Relaxed structures from a DFT study of gaseous SeBr; name: selenium monobromide

They can include metastable forms and fragments. An ion may have rearranged or come apart. Learned potentials proposed many of the starting structures.

The neutral form of SeBr (1 Br and 1 Se atoms, doublet), relaxed in ωB97X-D3(BJ):
2
pbc="F F F"
Se 0.03 1.048 -0.418
Br -0.03 -1.048 0.418

The cation of SeBr (1 Br and 1 Se atoms, charge +1, triplet), relaxed in ωB97X-D3(BJ):
2
pbc="F F F"
Se 0.028 0.986 -0.436
Br -0.028 -0.986 0.436

The anion of SeBr (1 Br and 1 Se atoms, charge -1, singlet), relaxed in ωB97X-D3(BJ):
2
pbc="F F F"
Se 0.029 1.09 -0.469
Br -0.029 -1.09 0.469
